Relaxed structures: P-4m2 InGaP2(001) [zincblende (100)] on Pa-3 PtP2(100)

2 cells of InGaP2(001) on 1 of PtP2(100), with [110] along [010]; the film is strained by +1.4% and +1.4% in the plane and −1.4% along its normal. The learned potential PET-MAD placed the film on the substrate, for up to three pairs of terminations. DFT then relaxed up to 6 Å on each side of the interface, with the rest of the substrate held and the rest of the film rigid, and the same atoms of each slab alone.

The strained slab of P-4m2 InGaP2(001) [zincblende (100)] alone (8 Ga, 8 In and 16 P atoms), relaxed in r2SCAN+rVV10:
32
Lattice="5.7128 0 0 0 5.7128 0 0 0 33.6" pbc="T T F"
P 2.811 0.26 6.739
Ga 4.362 1.805 6.663
P 0.193 3.356 6.742
In 1.499 1.804 8.357
In 4.352 4.662 8.359
P 0.076 0.37 9.894
P 2.925 3.231 9.894
Ga 4.358 1.802 11.174
Ga 1.501 4.658 11.174
P 2.929 0.374 12.462
P 0.073 3.23 12.462
In 1.501 1.802 13.988
In 4.358 4.658 13.988
P 0.073 0.374 15.514
P 2.929 3.23 15.514
Ga 4.358 1.802 16.803
Ga 1.501 4.658 16.803
P 2.929 0.374 18.091
P 0.073 3.23 18.091
In 1.501 1.802 19.617
In 4.358 4.658 19.617
P 0.073 0.374 21.143
P 2.929 3.23 21.143
Ga 4.358 1.802 22.432
Ga 1.501 4.658 22.432
P 2.933 0.38 23.707
P 0.067 3.231 23.707
In 1.503 1.807 25.243
In 4.357 4.661 25.246
P 5.668 0.5 26.862
P 3.046 3.116 26.862
Ga 1.497 4.662 26.937

The interface (8 Ga, 8 In, 48 P and 16 Pt atoms), relaxed in r2SCAN+rVV10:
80
Lattice="5.7128 0 0 0 5.7128 0 0 0 57.6" pbc="T T F"
P 5.02 0.727 7.21
P 3.548 3.588 7.215
Pt 2.9 0.003 7.893
Pt 5.668 2.86 7.891
P 2.221 2.241 8.313
P 0.633 5.098 8.315
P 5.078 2.217 10.036
P 3.492 5.073 10.039
Pt 2.852 2.851 10.648
Pt 0.004 5.709 10.649
P 2.219 0.636 11.256
P 0.638 3.492 11.255
P 5.085 0.628 12.861
P 3.484 3.484 12.861
Pt 2.856 0 13.489
Pt 0 2.856 13.489
P 2.228 2.228 14.116
P 0.628 5.085 14.116
P 5.085 2.228 15.717
P 3.484 5.085 15.717
Pt 0 0 16.345
Pt 2.856 2.856 16.345
P 2.228 0.628 16.973
P 0.628 3.484 16.973
P 5.085 0.628 18.573
P 3.484 3.484 18.573
Pt 2.856 0 19.201
Pt 0 2.856 19.201
P 2.228 2.228 19.829
P 0.628 5.085 19.829
P 5.085 2.228 21.43
P 3.484 5.085 21.43
Pt 0 0 22.058
Pt 2.856 2.856 22.058
P 2.228 0.628 22.686
P 0.628 3.484 22.686
P 5.079 0.635 24.287
P 3.481 3.484 24.288
Pt 0 2.866 24.902
Pt 2.854 5.708 24.913
P 2.215 2.221 25.521
P 0.639 5.086 25.518
P 5.087 2.284 27.174
P 3.5 5.063 27.216
Pt 5.708 0.057 27.749
Pt 2.867 2.85 27.775
P 2.153 0.671 28.343
P 0.726 3.625 28.391
In 4.481 1.478 29.756
P 2.509 0.038 30.521
P 0.237 3.335 30.542
Ga 4.316 4.617 31.736
Ga 1.523 1.77 31.811
P 0.009 0.373 33.068
P 2.927 3.204 33.09
In 4.315 1.775 34.614
In 1.459 4.632 34.614
P 2.887 0.347 36.141
P 0.03 3.203 36.141
Ga 1.459 1.775 37.429
Ga 4.315 4.632 37.429
P 0.03 0.347 38.717
P 2.887 3.203 38.717
In 4.315 1.775 40.243
In 1.459 4.632 40.243
P 2.887 0.347 41.77
P 0.03 3.203 41.77
Ga 1.459 1.775 43.058
Ga 4.315 4.632 43.058
P 0.03 0.347 44.346
P 2.887 3.203 44.346
In 4.315 1.775 45.872
In 1.459 4.632 45.872
P 2.88 0.336 47.393
P 0.04 3.212 47.392
Ga 1.461 1.773 48.706
Ga 4.319 4.634 48.71
P 5.504 0.596 50.085
P 3.131 2.965 50.082
In 1.454 4.63 50.393

The strained slab of P-4m2 InGaP2(001) [zincblende (100)] alone (8 Ga, 8 In and 16 P atoms), relaxed in r2SCAN+rVV10:
32
Lattice="5.7128 0 0 0 5.7128 0 0 0 33.6" pbc="T T F"
In 4.294 1.786 6.608
P 2.627 0.12 6.957
P 0.247 3.452 6.957
Ga 1.437 1.786 8.331
Ga 4.293 4.643 8.331
P 0.004 0.361 9.646
P 2.872 3.207 9.646
In 4.293 1.782 11.173
In 1.437 4.639 11.173
P 2.865 0.354 12.699
P 0.008 3.211 12.699
Ga 1.437 1.782 13.987
Ga 4.293 4.639 13.987
P 0.008 0.354 15.275
P 2.865 3.211 15.275
In 4.293 1.782 16.802
In 1.437 4.639 16.802
P 2.865 0.354 18.328
P 0.008 3.211 18.328
Ga 1.437 1.782 19.616
Ga 4.293 4.639 19.616
P 0.008 0.354 20.904
P 2.865 3.211 20.904
In 4.293 1.782 22.431
In 1.437 4.639 22.431
P 2.858 0.343 23.951
P 0.018 3.219 23.95
Ga 1.439 1.78 25.265
Ga 4.297 4.641 25.268
P 5.482 0.603 26.644
P 3.109 2.972 26.64
In 1.432 4.638 26.952
